Relaxed structures from a DFT study of the reaction Si-O + H2S → Si-SH + H-O of one molecule with one Si-O bond in organosilicate glass (SiCOH) with two methyl groups to three Si (modelled as Si27C18O45H54)

They can include metastable forms, forms that only their symmetry keeps from distorting, and reference structures, such as a clean host or a free molecule. Many lattices were held, and may come from another functional. Learned potentials proposed many of the starting structures, and made any amorphous part.

A cell of the film with the gas or its products, at a minimum along the reaction's path (18 C, 56 H, 45 O, 1 S and 27 Si atoms), relaxed in r2SCAN+rVV10:
147
Lattice="12.579 0.0609 0.2249 0.062 11.8359 0.0011 0.2299 -0.0009 12.4264" pbc="T T T"
O 0.997 9.821 0.086
H 7.311 8.234 0.238
C 6.477 8.937 0.339
O 8.242 11.171 0.321
H 2.845 4.265 0.358
Si 2.513 9.301 0.35
O 11.94 0.17 0.465
Si 4.419 11.82 0.485
H 8.97 5.809 0.658
O 3.441 10.569 0.742
H 5.683 8.451 0.913
Si 2.208 1.991 1.021
C 10.899 9.408 1.024
O 3.694 1.339 1.071
H 11.536 3.026 1.074
Si 12.327 10.549 1.102
C 2.343 3.808 1.216
H 5.481 4.663 1.248
H 5.986 6.358 1.158
Si 7.035 10.483 1.17
H 1.359 4.273 1.336
H 10.604 6.078 1.283
O 5.816 11.565 1.252
H 9.983 9.885 1.372
H 9.803 4.521 1.541
C 9.642 5.602 1.498
H 2.118 7.134 1.473
H 4.333 5.946 1.642
H 11.09 8.518 1.633
C 5.379 5.646 1.723
C 2.542 8.105 1.752
H 2.934 4.024 2.11
H 3.555 7.941 2.13
O 1.284 1.373 2.193
O 0.203 10.798 2.427
H 9.046 1.802 2.475
H 1.95 8.507 2.582
O 7.573 10.198 2.678
O 8.494 7.751 2.958
Si 0.441 0.384 3.14
Si 8.919 6.189 3.08
O 7.596 5.295 3.441
C 8.854 1.689 3.549
Si 5.97 5.489 3.455
H 8.436 0.689 3.697
O 11.635 1.181 3.747
Si 8.233 9.162 3.742
H 10.529 10.091 3.723
H 8.1 2.43 3.832
H 2.659 5.369 3.753
O 5.265 4.187 4.121
H 0.92 5.401 4.12
O 9.977 6.032 4.319
O 5.643 6.785 4.406
O 1.311 0.093 4.477
Si 10.414 1.951 4.479
O 10.789 3.544 4.544
C 9.783 9.818 4.474
C 1.922 5.415 4.559
H 4.748 1.257 4.877
O 7.169 8.872 4.95
O 1.802 2.588 5.115
H 2.057 6.377 5.066
H 10.22 9.038 5.109
H 9.592 10.692 5.103
H 6.46 1.583 5.175
Si 10.27 4.84 5.376
C 5.447 1.758 5.552
Si 5.153 3.563 5.633
Si 6.409 7.596 5.589
Si 1.533 1.11 5.715
Si 2.156 4.049 5.767
O 10.311 1.437 6.03
O 8.923 4.445 6.188
O 3.704 3.978 6.273
O 7.492 6.633 6.33
O 11.421 5.321 6.416
H 7.357 11.174 6.416
H 5.369 1.289 6.535
O 6.287 4.277 6.549
H 0.578 8.042 6.506
O 2.767 0.644 6.639
O 0.22 1.088 6.639
O 5.345 8.087 6.688
H 11.861 9.302 6.696
Si 7.623 5.106 6.916
O 1.159 4.256 7.047
H 8.269 0.562 7.247
O 4.13 10.322 7.244
Si 11.316 1.583 7.294
C 12.383 8.585 7.34
H 8.838 10.701 7.275
C 7.973 11.367 7.303
H 11.673 7.813 7.639
Si 12.166 4.536 7.655
O 11.382 3.11 7.823
Si 2.969 11.321 7.759
H 9.16 7.713 7.909
Si 4.912 9.063 7.891
O 1.588 10.519 7.866
O 10.798 0.59 8.452
Si 0.575 9.432 8.512
C 7.797 5.054 8.743
O 6.187 9.638 8.71
Si 6.97 11.081 8.805
O 5.844 0.478 8.935
H 4.235 3.071 8.939
O 3.964 8.233 8.887
H 7.721 4.009 9.064
H 8.742 5.463 9.107
S 9.39 8.31 9.092
O 3.269 0.108 9.203
C 12.064 5.439 9.245
H 6.981 5.607 9.222
H 12.629 6.374 9.236
H 2.608 5.533 9.354
H 8.08 8.302 9.39
H 11.032 5.667 9.525
O 1.393 8.434 9.504
O 12.053 10.313 9.607
Si 11.435 11.785 9.829
Si 4.564 0.839 9.876
C 4.316 2.657 9.951
H 12.494 4.799 10.023
Si 2.844 7.897 10.012
O 7.801 11.006 10.197
C 2.794 6.08 10.284
O 12.509 0.96 10.412
H 8.393 2.3 10.405
H 3.388 2.89 10.481
H 5.145 3.163 10.457
H 3.753 5.737 10.689
O 10.232 11.673 10.887
H 2.01 5.809 11
O 4.85 0.169 11.328
C 8.122 1.783 11.331
Si 8.673 11.841 11.281
O 3.274 8.655 11.384
H 7.041 1.876 11.475
H 6.316 9.15 11.763
Si 12.72 1.388 11.97
O 1.735 1.572 12.023
H 12.232 3.813 11.986
H 10.747 2.86 12.058
H 8.607 2.299 12.166
C 11.781 2.911 12.41
H 10.968 9.091 12.413

A cell of the film with the gas or its products, at a minimum along the reaction's path (18 C, 56 H, 45 O, 1 S and 27 Si atoms), relaxed in r2SCAN+rVV10:
147
Lattice="12.579 0.0609 0.2249 0.062 11.8359 0.0011 0.2299 -0.0009 12.4264" pbc="T T T"
O 0.944 9.712 0.089
H 2.936 4.249 0.294
H 10.599 9.026 0.252
Si 2.486 9.245 0.308
O 8.193 11.175 0.275
O 11.95 0.111 0.42
H 7.321 8.185 0.35
C 6.478 8.881 0.414
Si 4.38 11.777 0.455
H 9.002 5.934 0.624
O 3.38 10.541 0.693
O 3.668 1.305 1.031
Si 2.206 2.01 0.981
H 5.695 8.423 1.027
C 2.386 3.825 1.139
H 6.042 6.213 1.081
Si 12.335 10.522 1.126
H 11.629 3.028 1.182
H 1.408 4.314 1.2
H 5.532 4.524 1.237
H 10.627 6.242 1.241
C 10.862 9.45 1.224
Si 7.019 10.472 1.164
O 5.769 11.519 1.236
H 2.142 7.066 1.42
H 9.887 4.649 1.465
C 9.686 5.724 1.452
H 4.393 5.828 1.592
H 9.999 10.021 1.573
C 5.438 5.523 1.677
C 2.584 8.032 1.69
H 11.042 8.624 1.92
H 3.614 7.86 2.016
H 2.938 4.053 2.055
O 1.268 1.453 2.174
H 9.057 1.877 2.448
O 0.298 10.829 2.406
H 2.035 8.424 2.554
O 7.602 10.254 2.665
O 8.499 7.793 2.999
Si 0.48 0.419 3.122
Si 8.966 6.239 3.059
O 7.666 5.305 3.402
Si 6.036 5.449 3.413
C 8.874 1.719 3.517
H 8.466 0.71 3.629
O 11.65 1.166 3.737
H 8.115 2.442 3.833
H 2.774 5.375 3.771
Si 8.201 9.208 3.757
H 10.526 10.047 3.85
O 5.378 4.157 4.148
H 1.023 5.359 4.075
O 10.052 6.058 4.271
O 5.651 6.776 4.295
O 1.374 0.135 4.441
Si 10.434 1.967 4.447
O 10.828 3.555 4.504
C 2.008 5.41 4.549
C 9.72 9.854 4.562
O 7.059 8.93 4.897
H 4.867 1.259 4.952
H 2.096 6.384 5.044
H 9.531 10.772 5.124
O 1.883 2.599 5.152
H 6.565 1.584 5.329
Si 10.336 4.867 5.33
H 10.073 9.095 5.27
Si 6.375 7.593 5.501
C 5.535 1.772 5.65
Si 1.579 1.114 5.71
Si 5.247 3.581 5.677
Si 2.239 4.067 5.783
O 10.32 1.46 6.001
O 8.989 4.501 6.156
O 7.518 6.671 6.19
O 3.787 4.004 6.289
O 11.51 5.326 6.356
H 7.401 11.056 6.401
O 2.784 0.598 6.647
O 0.239 1.077 6.596
H 5.406 1.323 6.638
O 6.37 4.31 6.597
H 0.203 7.866 6.609
O 5.286 7.982 6.621
H 11.743 9.351 6.721
Si 7.697 5.194 6.872
O 1.23 4.288 7.054
Si 11.343 1.6 7.25
O 4.103 10.226 7.194
H 8.412 0.31 7.3
H 8.788 10.405 7.29
C 7.998 11.163 7.313
C 12.148 8.605 7.414
Si 12.223 4.552 7.617
Si 2.949 11.227 7.719
O 11.441 3.124 7.771
H 11.31 8.028 7.817
Si 4.862 8.948 7.835
O 1.547 10.448 7.777
O 10.806 0.618 8.412
Si 0.51 9.429 8.491
C 7.95 5.321 8.681
O 6.144 9.488 8.67
H 4.143 2.902 8.79
O 3.883 8.137 8.818
Si 6.933 10.921 8.777
O 5.823 0.329 8.897
H 8.797 5.971 8.909
H 8.141 4.335 9.116
C 12.059 5.431 9.214
H 7.063 5.744 9.167
H 12.541 6.411 9.222
O 3.307 11.792 9.192
H 2.481 5.487 9.359
H 11.007 5.558 9.484
O 1.325 8.417 9.47
O 12.057 10.376 9.623
Si 4.54 0.725 9.825
C 4.28 2.542 9.817
Si 11.408 11.844 9.813
H 12.534 4.818 9.987
Si 2.774 7.855 9.969
H 7.989 2.088 10.114
O 7.775 10.842 10.169
H 5.128 3.08 10.252
C 2.7 6.044 10.276
H 8.548 8.738 10.274
H 10.465 9 10.348
O 12.436 1.047 10.419
H 3.375 2.796 10.377
S 9.627 7.951 10.425
H 3.67 5.699 10.652
O 10.168 11.684 10.823
H 1.938 5.793 11.021
C 7.963 1.704 11.14
Si 8.598 11.789 11.21
O 4.836 0.12 11.301
O 3.234 8.637 11.319
H 6.935 1.785 11.508
H 8.588 2.352 11.762
H 6.306 9.029 11.832
Si 12.686 1.393 11.993
O 1.704 1.589 11.998
H 12.02 3.78 12.011
H 10.654 2.712 12.352
C 11.722 2.866 12.533

A cell of the film with the gas or its products, at a minimum along the reaction's path (18 C, 56 H, 45 O, 1 S and 27 Si atoms), relaxed in r2SCAN+rVV10:
147
Lattice="12.579 0.0609 0.2249 0.062 11.8359 0.0011 0.2299 -0.0009 12.4264" pbc="T T T"
H 3.136 4.108 0.166
C 6.291 8.787 0.208
Si 2.327 9.381 0.229
H 7.029 7.979 0.277
H 9.219 1.797 0.384
O 11.774 0.424 0.499
H 11.601 3.381 0.536
Si 4.343 11.752 0.456
H 5.361 8.446 0.665
O 3.478 10.414 0.714
H 9.541 5.808 0.75
Si 2.219 1.995 1.033
C 10.955 9.516 1.02
Si 6.952 10.328 0.969
O 5.83 11.511 1.032
C 2.582 3.797 1.056
H 1.667 4.394 1.123
Si 12.268 10.789 1.066
O 3.603 1.165 1.235
H 1.206 7.445 1.219
H 9.98 9.911 1.304
C 2.038 8.095 1.514
C 10.026 5.62 1.713
H 11.021 6.074 1.692
H 2.918 7.462 1.657
H 11.213 8.696 1.699
H 10.149 4.538 1.829
H 3.201 4.024 1.932
H 4.872 6.377 2.111
O 1.167 1.652 2.218
O 0.185 11.014 2.378
H 1.787 8.551 2.478
O 7.509 10.143 2.483
H 8.85 1.353 2.695
H 5.695 7.802 2.766
O 8.642 7.821 2.912
C 5.182 6.877 3.036
Si 0.382 0.583 3.137
Si 9.016 6.253 3.107
O 7.626 5.389 3.193
H 10.326 10.648 3.524
H 4.284 7.144 3.6
Si 8.277 9.258 3.593
O 11.561 1.307 3.814
C 8.713 1.572 3.759
H 8.02 2.418 3.837
H 2.664 5.274 3.77
Si 6.266 5.768 4.018
H 8.238 0.7 4.215
H 4.187 1.605 4.266
H 5.944 1.571 4.272
C 9.788 10.06 4.27
O 1.296 0.244 4.431
O 5.454 4.432 4.407
H 1.017 5.606 4.35
O 10.527 3.624 4.532
O 9.806 6.131 4.54
Si 10.306 2.006 4.563
H 10.467 9.284 4.638
C 2.059 5.472 4.659
O 7.196 9.013 4.8
C 5.067 1.721 4.908
H 2.407 6.414 5.096
H 9.547 10.713 5.114
O 1.688 2.703 5.232
O 6.768 6.492 5.4
Si 10.124 4.865 5.503
Si 5.153 3.401 5.645
H 5.042 0.929 5.658
Si 1.505 1.178 5.731
Si 2.202 4.112 5.887
Si 7.005 7.96 6.011
O 10.312 1.571 6.141
H 0.641 7.869 6.266
H 12.076 9.264 6.296
O 3.75 3.89 6.361
O 8.834 4.49 6.396
O 11.405 5.245 6.423
H 7.129 11.072 6.397
O 2.781 0.704 6.591
O 0.214 1.028 6.679
O 6.37 3.492 6.71
H 7.576 0.867 6.823
O 5.735 8.356 6.901
C 12.464 8.529 7.01
O 1.214 4.422 7.159
S 8.765 7.976 7.24
H 8.71 11.336 7.164
C 7.664 11.66 7.151
H 11.642 7.866 7.285
O 4.27 10.47 7.256
Si 11.355 1.625 7.376
Si 7.65 4.138 7.477
O 1.675 10.441 7.622
Si 12.191 4.602 7.709
Si 2.985 11.357 7.683
O 11.537 3.123 7.955
Si 5.059 9.284 8.027
H 8.198 8.806 8.137
H 7.692 6.274 8.165
Si 0.626 9.357 8.206
H 8.652 2.015 8.337
O 7.156 5.468 8.275
O 10.798 0.629 8.514
C 8.287 2.963 8.734
Si 6.872 11.479 8.803
H 4 3.173 8.932
O 4.055 8.392 8.895
O 6.214 9.967 8.944
O 5.645 0.762 8.959
H 12.453 6.583 9.136
O 3.112 0.129 9.164
H 2.701 5.577 9.174
C 11.916 5.635 9.197
O 1.414 8.349 9.21
H 9.114 3.443 9.268
H 10.847 5.849 9.312
O 12.066 10.209 9.279
H 7.492 2.746 9.454
Si 11.509 11.641 9.755
Si 4.317 0.968 9.882
C 3.964 2.765 9.949
Si 2.841 7.927 9.869
O 7.895 11.626 10.033
H 12.253 5.123 10.1
C 2.892 6.111 10.11
O 12.631 0.719 10.396
H 2.98 2.98 10.37
H 4.722 3.293 10.538
H 3.875 5.8 10.476
H 2.138 5.793 10.84
O 10.35 11.377 10.835
H 8.997 2.477 11.236
O 4.609 0.265 11.312
H 11.13 3.222 11.342
O 3.042 8.709 11.27
Si 8.864 11.836 11.306
H 12.79 3.809 11.546
H 6.323 8.972 11.571
Si 12.765 1.409 11.866
C 12.046 3.102 11.926
C 8.748 1.713 11.973
O 1.763 1.486 12.056
H 7.743 1.925 12.356
H 11.089 9.117 12.432
O 1.184 10.212 12.383
O 8.435 10.829 12.497

A cell of the film after the reaction (18 C, 56 H, 45 O, 1 S and 27 Si atoms), relaxed in r2SCAN+rVV10:
147
Lattice="12.579 0.0609 0.2249 0.062 11.8359 0.0011 0.2299 -0.0009 12.4264" pbc="T T T"
H 3.162 4.069 0.19
C 6.431 8.809 0.239
Si 2.357 9.368 0.25
O 8.302 10.906 0.201
H 7.184 8.02 0.339
H 9.233 1.875 0.356
O 11.79 0.416 0.528
Si 4.366 11.716 0.478
H 11.683 3.379 0.665
H 9.444 5.923 0.68
H 5.489 8.447 0.654
O 3.536 10.359 0.763
C 11.016 9.479 1.021
Si 7.019 10.364 1.032
O 5.867 11.518 1.033
Si 2.249 1.97 1.081
C 2.649 3.765 1.108
Si 12.299 10.782 1.083
H 1.753 4.383 1.224
H 1.151 7.459 1.177
O 3.621 1.119 1.266
H 10.034 9.852 1.309
C 2.015 8.055 1.495
C 9.932 5.662 1.625
H 10.948 6.066 1.608
H 2.86 7.373 1.611
H 10.002 4.571 1.68
H 11.292 8.662 1.696
H 3.32 3.973 1.949
H 4.855 6.549 2.119
O 1.205 1.628 2.274
O 0.188 11.002 2.404
H 1.786 8.484 2.477
O 7.507 10.193 2.574
H 8.59 2.093 2.856
H 5.647 7.947 2.862
O 8.629 7.859 2.915
Si 8.976 6.278 3.063
C 5.147 7 3.073
Si 0.361 0.576 3.162
O 7.565 5.451 3.158
H 4.237 7.221 3.639
Si 8.292 9.275 3.648
H 10.44 10.52 3.578
H 2.629 5.234 3.71
H 8.44 0.583 3.768
O 11.527 1.324 3.758
C 8.673 1.646 3.853
H 5.793 1.66 4.031
Si 6.221 5.838 4.002
H 4.044 1.641 4.193
H 0.952 5.502 4.237
O 5.379 4.501 4.334
C 9.821 10.03 4.333
O 1.204 0.223 4.499
H 7.909 2.115 4.484
O 9.798 6.106 4.464
Si 10.313 2.01 4.583
O 10.544 3.623 4.592
C 1.991 5.428 4.576
C 4.976 1.767 4.752
H 10.421 9.23 4.784
O 7.244 9.015 4.881
H 2.279 6.4 4.991
H 9.593 10.757 5.118
O 1.671 2.673 5.257
O 6.732 6.487 5.418
H 5.044 0.956 5.479
Si 5.094 3.425 5.533
Si 10.095 4.899 5.497
Si 1.502 1.154 5.782
Si 2.162 4.114 5.851
O 10.38 1.516 6.142
Si 7.069 7.934 6.069
O 3.724 3.924 6.31
H 0.632 7.814 6.329
H 12.133 9.248 6.288
O 8.783 4.528 6.368
O 11.351 5.312 6.438
H 7.126 11.161 6.458
O 2.822 0.659 6.561
O 6.343 3.469 6.572
O 0.268 1.045 6.811
H 7.842 0.807 7.011
O 5.779 8.248 6.988
C 12.468 8.52 7.036
O 1.182 4.462 7.119
S 8.831 8.016 7.232
O 4.325 10.407 7.225
H 11.611 7.902 7.306
H 8.712 11.085 7.253
C 7.743 11.591 7.257
Si 11.375 1.639 7.409
Si 7.561 4.167 7.392
O 1.731 10.388 7.581
Si 3.042 11.303 7.647
Si 12.162 4.645 7.692
H 6.184 5.917 7.806
O 11.506 3.165 7.923
H 8.338 7.124 8.115
Si 5.084 9.236 8.056
O 6.972 5.493 8.169
Si 0.645 9.367 8.21
H 8.711 2.204 8.403
O 10.786 0.693 8.573
C 8.212 3.112 8.742
H 3.973 3.107 8.922
O 4.041 8.346 8.889
Si 6.905 11.411 8.882
O 5.702 0.733 9.011
O 6.179 9.938 9.017
O 3.165 0.066 9.133
H 2.639 5.565 9.226
C 11.927 5.639 9.213
H 12.451 6.595 9.163
O 1.404 8.368 9.246
H 8.943 3.698 9.311
O 12.118 10.28 9.262
H 7.4 2.825 9.416
H 10.86 5.838 9.37
Si 11.53 11.68 9.781
Si 4.34 0.914 9.887
C 3.949 2.706 9.942
Si 2.831 7.927 9.889
H 12.3 5.101 10.087
O 7.89 11.548 10.146
C 2.854 6.109 10.152
O 12.636 0.773 10.435
H 2.961 2.901 10.364
H 4.694 3.255 10.529
H 3.834 5.784 10.515
H 2.104 5.815 10.896
O 10.385 11.361 10.863
H 9.097 2.459 11.144
O 4.583 0.219 11.33
O 3.068 8.715 11.279
H 0.23 3.776 11.419
Si 8.912 11.836 11.359
H 11.136 3.269 11.503
H 6.505 8.996 11.595
Si 12.778 1.427 11.919
C 8.8 1.751 11.919
C 12.076 3.126 12.038
O 1.778 1.489 12.104
H 7.782 2.003 12.238
H 11.158 9.083 12.43
O 1.239 10.241 12.413

A cell of the film after the gas was taken out (18 C, 54 H, 45 O and 27 Si atoms), relaxed in r2SCAN+rVV10:
144
Lattice="12.579 0.0609 0.2249 0.062 11.8359 0.0011 0.2299 -0.0009 12.4264" pbc="T T T"
O 0.956 9.714 0.108
H 7.37 8.231 0.301
Si 2.494 9.238 0.315
O 8.185 11.231 0.27
O 11.961 0.117 0.395
H 2.933 4.262 0.352
C 6.51 8.904 0.392
Si 4.365 11.771 0.473
H 9.006 5.957 0.653
O 3.385 10.523 0.739
O 3.644 1.301 1.041
Si 2.185 2.008 0.976
H 5.758 8.413 1.019
H 5.983 6.146 1.127
C 10.848 9.443 1.087
Si 12.321 10.525 1.1
H 11.588 3.003 1.162
C 2.35 3.821 1.165
H 1.364 4.298 1.186
Si 7.024 10.502 1.151
O 5.762 11.531 1.244
H 5.53 4.444 1.321
H 10.644 6.244 1.262
H 2.147 7.032 1.376
H 9.962 9.98 1.43
H 9.883 4.663 1.485
C 9.697 5.741 1.476
C 5.416 5.446 1.749
H 4.362 5.719 1.687
C 2.593 7.989 1.666
H 11.003 8.571 1.729
H 3.625 7.806 1.977
O 1.222 1.437 2.142
H 2.852 4.043 2.11
O 0.219 10.828 2.405
H 9.017 1.885 2.465
H 2.053 8.362 2.543
O 7.619 10.275 2.646
O 8.502 7.81 3.014
Si 0.435 0.421 3.109
Si 8.979 6.261 3.086
O 7.688 5.317 3.426
C 8.838 1.725 3.535
Si 6.058 5.439 3.469
H 8.435 0.715 3.646
O 11.619 1.188 3.735
H 2.846 5.395 3.849
Si 8.2 9.237 3.751
H 10.524 10.054 3.813
H 8.076 2.444 3.853
H 1.092 5.395 4.14
O 5.45 4.175 4.287
O 10.066 6.084 4.297
O 5.667 6.803 4.29
O 1.351 0.154 4.417
Si 10.403 1.978 4.457
O 10.787 3.568 4.514
C 9.729 9.873 4.542
C 2.074 5.427 4.622
O 7.038 8.983 4.878
H 5.002 1.299 5.148
H 2.17 6.392 5.133
H 9.561 10.795 5.105
O 1.956 2.604 5.163
H 10.09 9.112 5.244
Si 10.338 4.886 5.353
H 6.687 1.668 5.549
Si 6.378 7.638 5.489
Si 1.59 1.12 5.691
C 5.647 1.839 5.848
Si 5.309 3.637 5.829
Si 2.282 4.062 5.836
O 10.307 1.469 6.011
O 8.997 4.557 6.207
O 7.555 6.743 6.159
O 3.816 4.016 6.391
O 11.537 5.313 6.362
H 7.369 11.066 6.412
O 2.777 0.56 6.626
O 0.245 1.12 6.568
O 5.289 7.983 6.62
H 5.512 1.405 6.841
O 6.391 4.428 6.758
H 11.695 9.359 6.773
Si 7.741 5.311 6.926
H 12.711 7.916 6.865
O 1.236 4.251 7.083
O 4.068 10.192 7.21
H 8.409 0.278 7.325
Si 11.345 1.599 7.25
H 8.755 10.371 7.266
C 7.977 11.139 7.319
C 12.101 8.605 7.458
Si 12.23 4.535 7.633
Si 2.922 11.209 7.721
O 11.427 3.119 7.797
Si 4.848 8.927 7.848
O 1.51 10.446 7.792
H 11.26 8.04 7.871
O 10.831 0.584 8.392
Si 0.486 9.423 8.525
C 8.075 5.598 8.711
O 6.123 9.467 8.687
H 4.138 2.889 8.811
H 8.856 6.355 8.836
O 3.879 8.089 8.819
Si 6.931 10.887 8.797
O 5.817 0.294 8.927
H 8.401 4.681 9.212
C 12.058 5.441 9.217
H 7.174 5.965 9.213
H 12.566 6.407 9.217
O 3.289 11.79 9.185
H 2.468 5.469 9.431
H 11.005 5.594 9.47
O 1.326 8.407 9.478
O 12.043 10.361 9.667
Si 4.525 0.702 9.835
C 4.278 2.521 9.834
Si 11.408 11.836 9.815
H 7.94 2.074 10.045
H 12.505 4.829 10.008
Si 2.772 7.849 9.984
O 7.796 10.816 10.171
H 5.13 3.054 10.268
C 2.684 6.047 10.336
O 12.448 1.047 10.394
H 3.377 2.776 10.401
H 3.648 5.703 10.727
O 10.165 11.745 10.825
C 7.924 1.712 11.079
H 1.915 5.819 11.081
Si 8.59 11.807 11.189
O 4.797 0.093 11.314
O 3.244 8.663 11.312
H 6.898 1.789 11.45
H 8.543 2.382 11.685
H 6.315 9.05 11.82
Si 12.687 1.4 11.966
O 1.703 1.609 11.978
H 12.014 3.788 12.011
H 10.643 2.707 12.298
C 11.706 2.862 12.507
H 10.883 9.094 12.493

A cell of the film with the gas or its products, at a minimum along the reaction's path (18 C, 56 H, 45 O, 1 S and 27 Si atoms), relaxed in r2SCAN+rVV10:
147
Lattice="12.1381 -0.1756 0.0355 -0.1779 12.2876 0.3125 0.0369 0.3095 12.2571" pbc="T T T"
O 1.227 7.022 0.202
O 11.655 0.428 0.253
H 9.291 3.298 0.395
H 11.022 4.777 0.376
Si 0.256 11.576 0.453
C 9.693 2.317 0.644
C 4.067 10.445 0.61
H 8.867 1.598 0.698
H 3.475 9.523 0.685
O 1.736 11.992 0.874
O 7.101 4.449 1.038
H 5.072 10.249 0.991
O 4.096 0.952 1.141
O 4.558 6.705 1.227
Si 10.671 9.097 1.171
Si 5.48 1.748 1.271
C 11.544 4.869 1.331
H 0.109 4.211 1.368
Si 0.247 6.657 1.447
O 11.797 10.252 1.468
Si 3.197 11.778 1.525
H 10.133 2.383 1.644
O 11.273 7.652 1.557
O 6.653 0.709 1.709
H 8.308 8.782 1.775
H 10.802 4.766 2.13
C 9.169 9.312 2.195
H 8.897 10.361 2.302
O 5.416 2.952 2.364
Si 6.548 4.133 2.558
O 1.112 6.627 2.819
Si 4.941 6.733 2.792
O 5.816 8.06 3.119
O 6.361 10.624 3.15
O 3.031 11.431 3.103
O 5.819 5.439 3.178
H 9.349 8.901 3.194
H 1.598 1.558 3.345
H 8.415 2.724 3.33
O 8.516 0.001 3.412
H 11.582 0.156 3.389
O 2.176 8.961 3.382
Si 6.767 12.176 3.383
H 1.853 3.281 3.683
C 7.92 3.639 3.666
H 8.668 4.439 3.712
O 3.598 6.736 3.689
Si 2.123 7.393 3.801
H 11.081 10.716 3.847
H 3.128 2.106 4.035
Si 5.846 9.377 4.049
C 2.045 2.266 4.05
Si 2.896 10.203 4.136
O 6.039 0.518 4.25
C 11.047 11.666 4.385
H 10.903 5.965 4.453
O 4.367 9.708 4.611
H 7.55 3.467 4.681
H 10.806 7.705 4.769
Si 9.364 12.054 4.98
C 10.908 6.723 5.242
H 11.746 11.598 5.224
O 1.617 7.277 5.324
O 6.821 9.178 5.322
O 2.066 10.636 5.443
O 9.492 1.139 5.547
Si 1.354 2.067 5.743
Si 5.648 0.358 5.828
O 11.893 2.188 5.76
H 10.029 6.565 5.877
O 8.792 10.834 5.902
H 5.262 2.705 6.196
H 9.535 4.152 6.22
Si 0.319 6.822 6.197
O 3.904 12.304 6.261
O 1.558 0.571 6.352
Si 7.412 10.189 6.47
Si 10.509 1.926 6.556
H 6.954 2.325 6.577
C 5.925 1.97 6.669
O 0.597 5.309 6.713
O 6.336 11.392 6.729
Si 2.468 11.66 6.657
O 2.073 3.113 6.763
H 3.778 5.534 6.878
C 9.743 3.512 7.084
O 0.2 7.812 7.482
H 8.805 3.353 7.626
Si 1.701 4.47 7.572
H 8.016 0.725 7.657
H 5.664 1.922 7.73
H 10.433 4.047 7.743
O 10.813 0.964 7.842
C 3.257 5.422 7.836
H 8.181 8.273 7.755
C 7.712 9.23 8.002
H 3.068 6.422 8.237
H 3.257 9.97 8.233
C 2.53 10.789 8.265
H 3.931 4.903 8.528
H 6.763 9.022 8.507
H 1.556 10.364 8.517
C 8.148 0.583 8.729
H 8.37 9.763 8.694
O 0.933 4.078 8.957
H 9.738 6.76 8.979
Si 9.945 0.47 9.127
Si 12.046 7.626 9.111
H 2.814 11.472 9.072
H 7.695 1.44 9.239
H 7.396 11.98 9.308
H 7.088 4.181 9.527
H 10.874 5.495 9.489
O 11.754 9.166 9.533
C 10.623 6.556 9.59
O 1.261 7.293 9.816
O 10.172 11.216 9.789
H 3.513 2.762 10.01
H 2.262 1.506 10.09
H 6.509 7.673 10.288
O 10.289 1.438 10.373
H 8.161 5.27 10.411
H 8.405 3.518 10.511
Si 1.315 3.718 10.499
C 7.647 4.305 10.462
C 2.622 2.433 10.555
H 10.354 6.748 10.636
Si 11.186 10.24 10.578
Si 1.957 6.702 11.143
O 3.507 7.151 11.1
H 8.087 10.871 11.115
O 1.823 5.094 11.212
O 0.265 11.288 11.188
O 12.102 3.071 11.301
C 6.26 7.878 11.334
H 6.018 8.941 11.43
H 2.923 2.207 11.58
O 5.208 5.236 11.586
H 7.023 12.446 11.565
Si 10.983 1.976 11.733
O 10.41 9.489 11.806
H 4.188 11.005 11.804
Si 6.475 4.256 11.874
Si 4.877 6.807 11.893
H 7.158 7.69 11.934
O 5.929 2.723 12.1
S 7.659 11.473 12.234
